Relaxed structures from a DFT study of Zn on Mo's site at the 1/2⟨111⟩ screw dislocation in Mo (Im-3m)

They can include metastable forms and reference structures, such as a clean host or a free molecule. Learned potentials proposed many of the starting structures, and made any amorphous part.

The defect in the dipole's cell (Mo692Zn), relaxed in PBEsol with the first 510 atoms held:
693
Lattice="26.8772 -24.396 1.3538 26.8772 24.396 -1.3538 0 0 8.1315" pbc="T T T"
Mo 27.551 21.079 -1.038
Mo 37.763 12.198 -0.619
Mo 14.741 12.197 -0.55
Mo 18.612 9.994 -0.378
Mo 33.944 9.976 -0.445
Mo 18.611 14.401 -0.379
Mo 33.944 14.419 -0.445
Mo 18.619 5.584 -0.28
Mo 22.465 7.778 -0.258
Mo 30.125 7.75 -0.296
Mo 26.304 9.98 -0.275
Mo 22.466 12.197 -0.3
Mo 30.128 12.197 -0.337
Mo 26.304 14.414 -0.275
Mo 22.464 16.616 -0.258
Mo 30.125 16.645 -0.294
Mo 30.104 3.303 -0.164
Mo 26.291 5.543 -0.197
Mo 26.291 18.851 -0.195
Mo 30.104 21.093 -0.162
Mo 18.591 1.157 -0.052
Mo 9.552 3.385 -0.087
Mo 22.445 3.35 -0.132
Mo 44.13 5.527 -0.096
Mo 26.25 1.105 -0.048
Mo 26.25 23.29 -0.046
Mo 40.315 3.336 0.076
Mo 9.573 7.785 0.066
Mo 33.864 -3.379 0.217
Mo 18.54 -3.298 0.217
Mo 37.721 -1.165 0.218
Mo 14.756 -1.093 0.219
Mo 40.31 7.77 0.152
Mo 46.767 -3.369 0.291
Mo 13.46 5.582 0.335
Mo 13.452 9.99 0.295
Mo 36.489 9.981 0.348
Mo 36.489 14.414 0.348
Mo 42.921 -1.168 0.367
Mo 4.481 -1.073 0.375
Mo 50.574 -1.123 0.409
Mo 36.49 5.544 0.408
Mo 14.707 -5.544 0.492
Mo 46.715 1.072 0.525
Mo 8.275 1.167 0.533
Mo 17.328 7.789 0.514
Mo 32.672 7.75 0.537
Mo 17.321 12.197 0.467
Mo 32.672 12.197 0.495
Mo 32.671 16.646 0.538
Mo 37.745 -9.991 0.606
Mo 37.737 -5.582 0.565
Mo 21.183 9.991 0.593
Mo 28.854 9.975 0.601
Mo 25.027 12.197 0.622
Mo 21.183 14.403 0.593
Mo 28.854 14.42 0.602
Mo 10.887 -7.77 0.749
Mo 36.44 1.092 0.681
Mo 13.476 1.164 0.683
Mo 32.656 3.297 0.683
Mo 17.332 3.379 0.684
Mo 28.844 5.531 0.683
Mo 21.181 5.573 0.682
Mo 25.023 7.767 0.661
Mo 25.022 16.627 0.661
Mo 21.18 18.821 0.681
Mo 28.843 18.864 0.685
Mo 41.624 -7.786 0.834
Mo 10.882 -3.336 0.824
Mo 28.804 1.088 0.845
Mo 24.998 3.333 0.777
Mo 42.866 3.307 0.773
Mo 8.274 5.585 0.841
Mo 24.997 21.062 0.779
Mo 24.946 -1.106 0.948
Mo 21.143 1.14 0.86
Mo 42.856 7.758 0.922
Mo 7.066 -5.528 0.996
Mo 41.644 -3.385 0.987
Mo 32.605 -1.158 0.952
Mo 17.288 -1.068 1.019
Mo 45.495 -5.585 1.072
Mo 39.037 1.108 1.125
Mo 12.16 3.405 1.129
Mo 39.036 5.555 1.128
Mo 12.16 7.783 1.13
Mo 39.037 9.986 1.128
Mo 49.321 -3.351 1.222
Mo 7.031 -1.067 1.238
Mo 17.254 -5.528 1.26
Mo 36.428 -3.385 1.264
Mo 45.468 -1.158 1.301
Mo 35.217 7.758 1.334
Mo 16.033 9.992 1.327
Mo 35.216 12.198 1.302
Mo 16.033 14.403 1.326
Mo 35.217 16.638 1.335
Mo 36.449 -7.785 1.418
Mo 13.438 -3.337 1.432
Mo 3.176 1.141 1.397
Mo 49.269 1.088 1.41
Mo 16.046 5.584 1.418
Mo 31.4 9.973 1.448
Mo 31.4 14.422 1.449
Mo 13.434 -12.198 1.52
Mo 13.433 -7.771 1.506
Mo 35.207 3.307 1.482
Mo 31.394 5.524 1.536
Mo 19.9 7.787 1.502
Mo 23.747 9.985 1.53
Mo 19.897 12.197 1.456
Mo 27.58 12.197 1.513
Mo 23.747 14.409 1.53
Mo 19.899 16.607 1.502
Mo 31.394 18.871 1.538
Mo 40.328 -9.991 1.648
Mo 41.633 1.091 1.572
Mo 10.846 1.166 1.581
Mo 45.417 3.297 1.571
Mo 6.988 3.379 1.576
Mo 19.891 3.368 1.649
Mo 23.737 5.558 1.61
Mo 27.576 7.757 1.552
Mo 27.576 16.637 1.553
Mo 23.736 18.836 1.611
Mo 40.336 -5.583 1.687
Mo 31.358 1.073 1.729
Mo 16.045 1.166 1.726
Mo 27.551 3.316 1.671
Mo 27.551 21.079 1.672
Mo 27.5 -23.273 1.845
Mo 9.613 -5.544 1.763
Mo 27.5 -1.123 1.845
Mo 23.697 1.122 1.766
Mo 41.583 5.543 1.848
Mo 44.204 -7.79 1.866
Mo 35.151 -1.167 1.885
Mo 19.838 -1.074 1.882
Mo 10.861 5.582 1.923
Mo 41.585 9.981 1.909
Mo 44.208 -3.379 2.035
Mo 5.78 -3.297 2.04
Mo 40.35 -1.167 2.029
Mo 9.564 -1.092 2.039
Mo 15.989 -3.308 2.129
Mo 37.763 7.77 2.105
Mo 37.763 12.198 2.091
Mo 35.15 -5.585 2.193
Mo 1.927 -1.089 2.201
Mo 48.02 -1.142 2.214
Mo 37.759 3.336 2.178
Mo 14.747 7.785 2.193
Mo 14.741 12.197 2.161
Mo 15.98 -7.759 2.277
Mo 51.823 1.105 2.303
Mo 5.729 1.157 2.31
Mo 14.768 3.384 2.347
Mo 18.612 9.994 2.332
Mo 33.944 9.976 2.265
Mo 18.611 14.401 2.332
Mo 33.944 14.419 2.266
Mo 44.165 1.067 2.373
Mo 33.943 5.527 2.351
Mo 18.619 5.584 2.431
Mo 30.125 7.75 2.415
Mo 26.304 9.98 2.436
Mo 22.466 12.197 2.411
Mo 30.128 12.197 2.373
Mo 26.304 14.414 2.436
Mo 30.125 16.645 2.417
Mo 39.037 -12.198 2.483
Mo 12.16 -9.986 2.483
Mo 39.036 -7.784 2.481
Mo 12.16 -5.555 2.483
Mo 39.037 -3.406 2.482
Mo 12.159 -1.109 2.486
Mo 30.104 3.303 2.546
Mo 26.291 5.543 2.514
Mo 22.465 7.778 2.452
Mo 22.464 16.616 2.452
Mo 26.291 18.851 2.515
Mo 30.104 21.093 2.549
Mo 33.908 1.067 2.592
Mo 9.552 3.385 2.624
Mo 22.445 3.35 2.579
Mo 44.13 5.527 2.615
Mo 26.25 1.105 2.663
Mo 18.591 1.157 2.659
Mo 26.25 23.29 2.665
Mo 42.922 -5.586 2.769
Mo 8.331 -3.307 2.838
Mo 22.392 -1.089 2.766
Mo 30.053 -1.141 2.751
Mo 40.315 3.336 2.786
Mo 9.573 7.785 2.777
Mo 33.864 -3.379 2.928
Mo 18.54 -3.298 2.928
Mo 37.721 -1.165 2.929
Mo 14.756 -1.093 2.93
Mo 40.31 7.77 2.862
Mo 46.767 -3.369 3.001
Mo 13.46 5.582 3.046
Mo 13.452 9.99 3.005
Mo 42.921 -1.168 3.078
Mo 4.481 -1.073 3.086
Mo 50.574 -1.123 3.12
Mo 36.49 5.544 3.118
Mo 36.489 9.981 3.058
Mo 36.489 14.414 3.059
Mo 14.707 -5.544 3.203
Mo 46.715 1.072 3.236
Mo 8.275 1.167 3.243
Mo 17.328 7.789 3.224
Mo 32.672 7.75 3.247
Mo 17.321 12.197 3.178
Mo 32.672 12.197 3.205
Mo 32.671 16.646 3.249
Mo 37.745 -14.406 3.317
Mo 14.708 -9.982 3.263
Mo 37.745 -9.991 3.316
Mo 37.737 -5.582 3.276
Mo 21.183 9.991 3.303
Mo 28.854 9.975 3.312
Mo 25.027 12.197 3.332
Mo 21.183 14.403 3.303
Mo 28.854 14.42 3.313
Mo 36.441 1.092 3.392
Mo 13.476 1.164 3.394
Mo 32.656 3.297 3.394
Mo 17.332 3.379 3.394
Mo 28.844 5.531 3.393
Mo 21.181 5.573 3.393
Mo 25.023 7.767 3.371
Mo 25.022 16.627 3.372
Mo 21.18 18.821 3.392
Mo 28.844 18.864 3.396
Mo 10.887 -7.77 3.459
Mo 41.624 -7.786 3.545
Mo 10.882 -3.336 3.535
Mo 24.998 3.333 3.488
Mo 42.866 3.307 3.483
Mo 24.997 21.062 3.489
Mo 21.143 1.14 3.571
Mo 28.804 1.088 3.556
Mo 8.274 5.585 3.552
Mo 42.856 7.758 3.633
Mo 7.066 -5.528 3.707
Mo 41.644 -3.385 3.697
Mo 32.605 -1.158 3.663
Mo 17.288 -1.068 3.73
Mo 24.946 -1.106 3.658
Mo 45.495 -5.585 3.782
Mo 39.037 1.108 3.835
Mo 12.16 3.405 3.839
Mo 39.036 5.555 3.839
Mo 12.16 7.783 3.84
Mo 39.037 9.986 3.839
Mo 49.321 -3.351 3.932
Mo 7.031 -1.067 3.949
Mo 17.254 -5.528 3.97
Mo 36.429 -3.385 3.975
Mo 45.468 -1.158 4.011
Mo 35.217 7.758 4.045
Mo 16.033 9.992 4.037
Mo 35.216 12.198 4.013
Mo 16.033 14.403 4.036
Mo 35.217 16.638 4.045
Mo 36.449 -7.785 4.129
Mo 13.438 -3.337 4.143
Mo 3.176 1.141 4.108
Mo 49.269 1.088 4.12
Mo 16.046 5.584 4.129
Mo 13.434 -12.198 4.23
Mo 13.433 -7.771 4.217
Mo 35.207 3.307 4.193
Mo 31.394 5.524 4.246
Mo 19.9 7.787 4.213
Mo 23.747 9.985 4.24
Mo 31.4 9.973 4.158
Mo 19.897 12.197 4.166
Mo 27.58 12.197 4.223
Mo 23.747 14.409 4.24
Mo 31.4 14.422 4.159
Mo 19.899 16.607 4.212
Mo 31.394 18.871 4.248
Mo 41.633 1.091 4.283
Mo 10.846 1.166 4.292
Mo 45.417 3.297 4.281
Mo 6.988 3.379 4.286
Mo 23.737 5.558 4.321
Mo 27.576 7.757 4.262
Mo 27.576 16.637 4.264
Mo 23.736 18.836 4.321
Mo 40.328 -9.991 4.359
Mo 40.336 -5.583 4.398
Mo 31.358 1.073 4.439
Mo 16.045 1.166 4.437
Mo 27.551 3.316 4.381
Mo 19.891 3.368 4.359
Mo 27.551 21.079 4.383
Mo 9.613 -5.544 4.473
Mo 23.697 1.122 4.476
Mo 27.5 -23.273 4.556
Mo 44.204 -7.79 4.576
Mo 35.151 -1.167 4.596
Mo 19.838 -1.074 4.593
Mo 27.5 -1.123 4.556
Mo 41.583 5.543 4.558
Mo 10.861 5.582 4.634
Mo 41.585 9.981 4.619
Mo 44.209 -3.379 4.746
Mo 40.351 -1.167 4.739
Mo 9.564 -1.092 4.749
Mo 5.78 -3.298 4.751
Mo 15.989 -3.308 4.839
Mo 37.763 7.77 4.815
Mo 37.763 12.198 4.802
Mo 35.15 -5.585 4.903
Mo 1.927 -1.089 4.911
Mo 48.02 -1.142 4.924
Mo 37.759 3.336 4.889
Mo 14.747 7.785 4.903
Mo 14.741 12.197 4.871
Mo 15.98 -7.759 4.987
Mo 51.823 1.105 5.013
Mo 5.729 1.157 5.021
Mo 18.612 9.994 5.043
Mo 33.944 9.976 4.976
Mo 18.611 14.401 5.042
Mo 33.944 14.419 4.976
Mo 44.165 1.067 5.083
Mo 14.768 3.384 5.058
Mo 33.943 5.527 5.062
Mo 18.619 5.584 5.141
Mo 30.125 7.75 5.125
Mo 26.304 9.98 5.146
Mo 22.466 12.197 5.121
Mo 30.128 12.197 5.084
Mo 26.304 14.414 5.146
Mo 30.125 16.645 5.127
Mo 39.037 -12.198 5.193
Mo 12.16 -9.986 5.193
Mo 39.036 -7.784 5.192
Mo 12.16 -5.555 5.193
Mo 39.037 -3.406 5.193
Mo 12.159 -1.109 5.196
Mo 26.291 5.543 5.224
Mo 22.465 7.778 5.163
Mo 22.464 16.616 5.163
Mo 26.291 18.851 5.226
Mo 33.908 1.067 5.302
Mo 30.104 3.303 5.257
Mo 9.552 3.385 5.334
Mo 22.445 3.35 5.289
Mo 44.13 5.527 5.325
Mo 30.104 21.093 5.259
Mo 26.25 1.105 5.373
Mo 18.591 1.157 5.369
Mo 26.25 23.29 5.375
Mo 42.922 -5.586 5.48
Mo 8.331 -3.307 5.549
Mo 22.392 -1.089 5.476
Mo 30.053 -1.141 5.462
Mo 40.315 3.336 5.497
Mo 9.573 7.785 5.487
Mo 33.864 -3.379 5.638
Mo 18.54 -3.298 5.638
Mo 37.721 -1.164 5.639
Mo 14.756 -1.093 5.64
Mo 40.31 7.77 5.573
Mo 46.767 -3.369 5.712
Mo 13.452 9.99 5.716
Mo 42.921 -1.168 5.788
Mo 4.481 -1.073 5.796
Mo 50.574 -1.123 5.83
Mo 36.49 5.544 5.829
Mo 13.46 5.582 5.756
Mo 36.489 9.981 5.769
Mo 36.489 14.414 5.769
Mo 14.707 -5.544 5.913
Mo 46.715 1.072 5.946
Mo 17.328 7.789 5.935
Mo 17.321 12.197 5.888
Mo 32.672 12.197 5.916
Mo 37.745 -14.406 6.027
Mo 14.708 -9.982 5.973
Mo 37.745 -9.991 6.027
Mo 37.737 -5.582 5.986
Mo 8.275 1.167 5.954
Mo 32.672 7.75 5.958
Mo 21.183 9.991 6.014
Mo 28.854 9.975 6.022
Mo 25.027 12.197 6.043
Mo 21.183 14.403 6.014
Mo 28.854 14.42 6.024
Mo 32.671 16.646 5.96
Mo 36.44 1.092 6.102
Mo 13.476 1.164 6.105
Mo 32.656 3.297 6.104
Mo 17.332 3.379 6.105
Mo 28.844 5.531 6.104
Mo 21.181 5.573 6.103
Mo 25.023 7.767 6.082
Mo 25.022 16.627 6.083
Mo 21.18 18.821 6.103
Mo 28.844 18.864 6.107
Mo 10.887 -7.77 6.17
Mo 10.882 -3.336 6.245
Mo 24.998 3.333 6.198
Mo 42.866 3.307 6.194
Mo 24.997 21.062 6.2
Mo 41.624 -7.786 6.255
Mo 21.143 1.14 6.281
Mo 28.804 1.088 6.266
Mo 8.274 5.585 6.262
Mo 42.856 7.758 6.343
Mo 7.066 -5.528 6.417
Mo 41.644 -3.385 6.408
Mo 32.605 -1.158 6.374
Mo 17.288 -1.068 6.44
Mo 24.946 -1.106 6.369
Mo 45.495 -5.585 6.493
Mo 39.037 1.108 6.546
Mo 39.036 5.555 6.55
Mo 39.037 9.986 6.549
Mo 49.321 -3.351 6.643
Mo 12.16 3.405 6.55
Mo 12.16 7.783 6.551
Mo 17.254 -5.528 6.681
Mo 36.428 -3.385 6.685
Mo 45.468 -1.158 6.722
Mo 7.031 -1.067 6.659
Mo 16.033 9.992 6.748
Mo 35.216 12.198 6.724
Mo 16.033 14.403 6.747
Mo 36.449 -7.785 6.839
Mo 3.176 1.141 6.819
Mo 49.269 1.088 6.83
Mo 16.046 5.584 6.839
Mo 35.217 7.758 6.756
Mo 35.217 16.638 6.756
Mo 13.434 -12.198 6.941
Mo 13.433 -7.771 6.927
Mo 13.438 -3.337 6.854
Mo 35.207 3.307 6.903
Mo 19.9 7.787 6.924
Mo 31.4 9.973 6.869
Mo 19.897 12.197 6.877
Mo 27.58 12.197 6.934
Mo 31.4 14.422 6.87
Mo 19.899 16.607 6.923
Mo 41.633 1.091 6.994
Mo 10.846 1.166 7.003
Mo 45.417 3.297 6.992
Mo 6.988 3.379 6.997
Mo 31.394 5.524 6.957
Mo 23.737 5.558 7.032
Mo 27.576 7.757 6.973
Mo 23.747 9.985 6.951
Mo 23.747 14.409 6.951
Mo 27.576 16.637 6.974
Mo 23.736 18.836 7.032
Mo 31.394 18.871 6.959
Mo 40.328 -9.991 7.069
Mo 40.336 -5.583 7.108
Mo 31.358 1.073 7.149
Mo 16.045 1.166 7.148
Mo 27.551 3.316 7.092
Mo 19.891 3.368 7.07
Mo 9.613 -5.544 7.184
Mo 23.697 1.122 7.187
Mo 27.5 -23.273 7.266
Mo 44.204 -7.79 7.287
Mo 35.152 -1.167 7.306
Mo 19.838 -1.074 7.304
Mo 27.5 -1.123 7.266
Mo 41.583 5.543 7.269
Mo 10.861 5.582 7.345
Mo 41.585 9.981 7.329
Mo 40.351 -1.167 7.449
Mo 44.209 -3.379 7.457
Mo 5.78 -3.297 7.462
Mo 15.989 -3.308 7.55
Mo 9.564 -1.092 7.46
Mo 37.763 7.77 7.526
Mo 35.15 -5.585 7.614
Mo 1.927 -1.089 7.622
Mo 48.02 -1.142 7.634
Mo 37.759 3.336 7.599
Mo 14.747 7.785 7.614
Mo 15.98 -7.759 7.698
Mo 51.823 1.105 7.724
Mo 5.729 1.157 7.732
Mo 44.165 1.067 7.793
Mo 14.768 3.384 7.769
Mo 33.943 5.527 7.772
Mo 39.037 -12.198 7.903
Mo 12.16 -9.986 7.904
Mo 39.036 -7.784 7.902
Mo 12.16 -5.555 7.904
Mo 39.037 -3.406 7.904
Mo 12.159 -1.109 7.907
Mo 33.908 1.067 8.012
Mo 42.922 -5.586 8.191
Mo 22.392 -1.089 8.187
Mo 30.053 -1.141 8.172
Mo 8.33 -3.307 8.26
Mo 37.745 -14.406 8.737
Mo 14.708 -9.982 8.684
Mo 4.431 3.367 0.609
Mo 46.681 5.525 0.72
Mo 28.752 -3.351 1.032
Mo 24.905 -18.85 1.095
Mo 24.905 -5.546 1.097
Mo 21.093 -3.306 1.065
Mo 32.578 -18.812 1.182
Mo 21.073 -16.645 1.194
Mo 28.731 -16.616 1.159
Mo 24.911 -14.383 1.196
Mo 21.07 -12.198 1.237
Mo 28.691 -12.198 1.222
Mo 24.911 -10.013 1.196
Mo 21.073 -7.752 1.196
Mo 28.731 -7.78 1.159
Mo 32.578 -5.584 1.18
Mo 17.253 -14.42 1.344
Mo 32.583 -14.401 1.278
Mo 17.253 -9.977 1.345
Mo 32.583 -9.996 1.277
Mo 36.454 -12.198 1.451
Mo 23.646 -21.078 1.939
Mo 23.645 -3.318 1.941
Mo 27.459 -18.833 2
Mo 27.459 -5.563 2.001
Mo 31.307 -3.367 1.962
Mo 23.621 -16.638 2.054
Mo 31.293 -16.606 2.109
Mo 27.462 -14.433 2.068
Mo 23.591 -12.198 2.088
Mo 27.462 -9.963 2.069
Mo 23.621 -7.758 2.056
Mo 31.293 -7.79 2.109
Mo 19.803 -5.526 2.076
Mo 19.8 -14.421 2.162
Mo 31.3 -12.198 2.152
Mo 19.801 -9.976 2.163
Mo 35.163 -14.403 2.286
Mo 15.98 -12.199 2.309
Mo 35.163 -9.993 2.285
Mo 47.969 3.301 2.418
Mo 26.199 -21.061 2.832
Mo 26.198 -3.335 2.834
Mo 22.355 -18.862 2.928
Mo 30.014 -18.819 2.928
Mo 26.174 -16.628 2.949
Mo 30.014 -5.577 2.927
Mo 22.354 -5.535 2.931
Mo 22.342 -14.421 3.009
Mo 30.014 -14.405 3.018
Zn 26.177 -12.197 2.992
Mo 22.342 -9.975 3.01
Mo 30.014 -9.991 3.018
Mo 26.173 -7.767 2.95
Mo 18.526 -16.646 3.072
Mo 33.868 -16.606 3.098
Mo 18.529 -12.198 3.113
Mo 33.872 -12.198 3.144
Mo 18.526 -7.751 3.074
Mo 33.868 -7.791 3.097
Mo 4.429 3.369 3.319
Mo 46.68 5.524 3.43
Mo 28.753 -21.045 3.742
Mo 28.751 -3.351 3.742
Mo 24.905 -18.848 3.806
Mo 24.905 -5.548 3.808
Mo 21.091 -3.303 3.775
Mo 32.578 -18.811 3.892
Mo 21.074 -16.643 3.904
Mo 28.732 -16.616 3.872
Mo 24.879 -14.437 3.896
Mo 28.758 -12.198 3.925
Mo 24.879 -9.959 3.897
Mo 21.075 -7.753 3.906
Mo 28.732 -7.78 3.873
Mo 32.577 -5.585 3.89
Mo 32.581 -14.401 3.989
Mo 21.071 -12.198 3.952
Mo 32.581 -9.996 3.989
Mo 17.254 -14.42 4.055
Mo 17.254 -9.978 4.055
Mo 36.457 -12.198 4.161
Mo 23.645 -21.08 4.649
Mo 27.46 -18.834 4.711
Mo 27.46 -5.562 4.712
Mo 31.305 -3.37 4.672
Mo 23.645 -3.317 4.651
Mo 23.621 -16.637 4.769
Mo 31.295 -16.607 4.82
Mo 27.429 -14.376 4.77
Mo 23.653 -12.198 4.788
Mo 27.429 -10.02 4.771
Mo 23.621 -7.759 4.77
Mo 31.294 -7.789 4.82
Mo 19.802 -5.525 4.786
Mo 19.798 -14.422 4.873
Mo 31.298 -12.198 4.865
Mo 19.799 -9.975 4.874
Mo 35.163 -14.403 4.995
Mo 15.983 -12.198 5.019
Mo 35.163 -9.993 4.995
Mo 47.971 3.304 5.129
Mo 26.199 -21.06 5.543
Mo 26.198 -3.336 5.545
Mo 22.352 -18.867 5.639
Mo 30.016 -18.821 5.639
Mo 30.015 -5.575 5.639
Mo 22.352 -5.53 5.641
Mo 26.176 -16.628 5.662
Mo 22.342 -14.419 5.722
Mo 30.012 -14.406 5.731
Mo 26.17 -12.198 5.732
Mo 22.342 -9.977 5.723
Mo 30.012 -9.99 5.732
Mo 26.176 -7.768 5.663
Mo 18.527 -16.646 5.783
Mo 33.868 -16.605 5.81
Mo 18.527 -12.198 5.825
Mo 18.527 -7.751 5.785
Mo 33.867 -7.791 5.808
Mo 33.876 -12.198 5.857
Mo 4.429 3.37 6.031
Mo 46.678 5.524 6.142
Mo 28.752 -21.047 6.452
Mo 24.904 -18.849 6.515
Mo 24.904 -5.547 6.516
Mo 21.093 -3.306 6.486
Mo 28.751 -3.349 6.452
Mo 32.58 -18.812 6.601
Mo 21.075 -16.645 6.613
Mo 28.725 -16.605 6.575
Mo 24.891 -14.418 6.599
Mo 28.735 -12.198 6.625
Mo 24.891 -9.978 6.599
Mo 21.075 -7.751 6.615
Mo 28.724 -7.792 6.575
Mo 32.579 -5.584 6.599
Mo 32.583 -14.399 6.697
Mo 21.083 -12.198 6.654
Mo 32.582 -9.998 6.697
Mo 17.252 -14.421 6.764
Mo 17.252 -9.976 6.765
Mo 36.454 -12.198 6.871
Mo 23.646 -21.081 7.361
Mo 27.462 -18.833 7.423
Mo 27.462 -5.563 7.424
Mo 31.305 -3.371 7.384
Mo 23.646 -3.316 7.363
Mo 23.628 -16.626 7.483
Mo 31.293 -16.608 7.532
Mo 27.451 -14.414 7.5
Mo 23.613 -12.198 7.517
Mo 27.451 -9.982 7.5
Mo 23.627 -7.77 7.485
Mo 31.293 -7.788 7.532
Mo 19.801 -5.525 7.498
Mo 19.799 -14.42 7.585
Mo 31.285 -12.198 7.58
Mo 19.799 -9.977 7.586
Mo 35.165 -14.404 7.708
Mo 15.983 -12.198 7.73
Mo 35.164 -9.992 7.707
Mo 47.97 3.304 7.84
Mo 26.199 -21.06 8.252
Mo 22.353 -18.864 8.347
Mo 30.017 -18.823 8.347
Mo 30.016 -5.573 8.347
Mo 22.353 -5.533 8.35
Mo 26.199 -3.336 8.254
Mo 26.172 -16.628 8.367
Mo 22.344 -14.422 8.428
Mo 30.014 -14.402 8.438
Mo 26.169 -12.198 8.38
Mo 22.344 -9.974 8.429
Mo 30.014 -9.994 8.438
Mo 26.172 -7.768 8.368
Mo 18.527 -16.645 8.493
Mo 33.867 -16.606 8.519
Mo 18.523 -12.198 8.534
Mo 18.527 -7.752 8.495
Mo 33.866 -7.791 8.517
Mo 33.874 -12.198 8.565
Mo 28.753 -21.045 9.164
